Relaxed structures from a DFT study of the aqueous cleavage of the Ti-N bond of Ti(NH2)3-NHTi(NH2)3 (a cluster model of a nitrogen-rich nitride of Ti) by F⁻; 3 further explicit waters

They can include metastable forms and fragments. Learned potentials proposed many of the starting structures.

The reactants' complex (1 F, 19 H, 7 N, 3 O and 2 Ti atoms, charge -1, singlet), relaxed in B3LYP-D4 in a continuum of water:
32
pbc="F F F"
N -1.613 -3.082 -0.686
Ti 0.281 -1.805 -0.6
N -0.351 -1.73 1.784
N -1.632 -0.093 -0.451
N 1.608 -0.192 0.042
Ti 1.23 1.889 -0.188
N -0.274 3.071 -0.478
N 0.756 1.737 1.954
N 1.351 1.251 -2.307
F -1.755 0.715 2.274
O 2.611 2.822 -0.118
O 1.325 -3.155 -0.321
O 0.356 -1.457 -2.307
H -2.176 -2.87 -1.512
H -2.228 -2.965 0.123
H -0.903 -2.54 2.071
H -0.885 -0.884 2.044
H -1.741 0.328 0.485
H -1.538 0.657 -1.137
H 1.895 -0.41 0.999
H -0.188 4.079 -0.614
H 0.763 2.671 2.368
H 1.409 1.172 2.502
H -0.204 1.347 2.105
H 0.914 0.314 -2.426
H 2.322 1.163 -2.616
H 2.446 -0.388 -0.516
H 0.491 -1.744 2.363
H 0.897 1.905 -2.947
H -1.265 2.827 -0.484
H -2.516 -0.555 -0.671
H -1.382 -4.077 -0.736

The products' complex (1 F, 19 H, 7 N, 3 O and 2 Ti atoms, charge -1, singlet), relaxed in B3LYP-D4 in a continuum of water:
32
pbc="F F F"
N 1.202 -1.861 -1.186
Ti -0.784 -1.851 -2.202
N -1.598 -1.456 0.131
N -0.52 0.592 -1.746
N -2.884 -1.172 -2.638
Ti 1.295 0.73 1.732
N -0.502 1.361 2.179
N 2.667 0.683 3.128
N 1.752 3.124 1.923
F 1.886 1.118 -0.046
O 0.976 -0.939 1.594
O -1.143 -3.533 -2.024
O -0.197 -1.627 -3.813
H 1.165 -1.577 -0.192
H 1.626 -2.789 -1.223
H -2.235 -0.665 0.243
H -0.798 -1.282 0.755
H 0.332 0.809 -1.217
H -1.296 1.005 -1.224
H -3.522 -1.308 -1.851
H -1.321 0.764 2.286
H 3.05 1.499 3.606
H 2.999 -0.16 3.595
H -3.274 -1.697 -3.425
H 1.188 3.658 1.259
H 2.729 3.333 1.704
H -2.938 -0.183 -2.894
H -2.086 -2.28 0.484
H 1.57 3.521 2.847
H -0.734 2.304 2.492
H -0.459 1.101 -2.63
H 1.854 -1.224 -1.647

An intermediate (1 F, 19 H, 7 N, 3 O and 2 Ti atoms, charge -1, singlet), relaxed in B3LYP-D4 in a continuum of water:
32
pbc="F F F"
N 2.659 0.079 -1.424
Ti 1.353 -1.06 0.555
N 2.761 -2.754 -0.019
N 0.294 -1.887 -1.453
N 0.042 0.617 0.184
Ti -2.123 0.693 -0.031
N -2.083 1.957 -1.536
N -1.871 -0.185 2.071
N -1.69 2.972 1.311
F -3.895 1.06 0.662
O -2.377 -0.752 -0.863
O 2.516 -0.308 1.61
O 0.332 -2.036 1.565
H 2.995 0.982 -1.084
H 2.104 0.273 -2.261
H 3.237 -3.108 0.814
H 3.494 -2.474 -0.674
H 0.239 -2.906 -1.502
H 0.677 -1.571 -2.345
H 0.257 1.285 0.929
H -1.866 2.951 -1.463
H -2.729 -0.625 2.408
H -1.126 -0.9 2.029
H -1.599 0.508 2.771
H -1.43 2.844 2.291
H -2.557 3.515 1.309
H 0.389 1.081 -0.658
H 2.28 -3.552 -0.441
H -0.97 3.566 0.894
H -2.129 1.702 -2.522
H -0.671 -1.535 -1.385
H 3.487 -0.432 -1.741

A reactant or product on its own (13 H, 7 N and 2 Ti atoms, singlet), relaxed in B3LYP-D4 in a continuum of water:
22
pbc="F F F"
N 2.325 -2.134 0.81
Ti 0.599 -1.329 1.126
N 0.876 0.056 2.472
N -0.73 -2.518 1.861
N -0.024 -0.66 -0.457
Ti -0.499 0.95 -0.985
N 0.968 2.184 -0.927
N -0.995 0.728 -3.076
N -2.111 1.529 -0.122
H 2.851 -2.657 1.512
H 2.803 -2.211 -0.088
H 1.64 0.731 2.434
H 0.125 0.445 3.043
H -1.644 -2.73 1.46
H -0.568 -3.133 2.661
H -1.318 1.605 -3.498
H 1.939 1.999 -0.675
H 0.845 3.192 -1.05
H -1.74 0.04 -3.222
H -0.193 0.414 -3.63
H -2.703 1.005 0.523
H -2.448 2.494 -0.171

A reactant or product on its own (1 F, 6 H, 3 N and 1 Ti atoms, singlet), relaxed in B3LYP-D4 in a continuum of water:
11
pbc="F F F"
N 0.337 -0.608 -1.622
Ti -0.471 0.096 -0.071
N 0.483 1.651 0.407
N -0.22 -1.164 1.31
F -2.25 0.451 -0.354
H 1.171 -0.273 -2.105
H -0.104 -1.36 -2.157
H 1.093 1.792 1.212
H 0.366 2.529 -0.106
H 0.283 -2.051 1.27
H -0.687 -1.062 2.215

A reactant or product on its own (8 H, 4 N and 1 Ti atoms, singlet), relaxed in B3LYP-D4 in a continuum of water:
13
pbc="F F F"
N -1.631 0.417 0.865
Ti 0.009 0.011 0.002
N -0.085 -1.79 -0.629
N 0.224 1.174 -1.501
N 1.436 0.129 1.267
H -1.808 1.354 1.237
H -2.44 -0.181 1.031
H -0.357 -2.075 -1.57
H 0.245 -2.603 -0.107
H 1.11 1.339 -1.982
H -0.488 1.801 -1.878
H 1.364 0.389 2.252
H 2.421 0.034 1.012
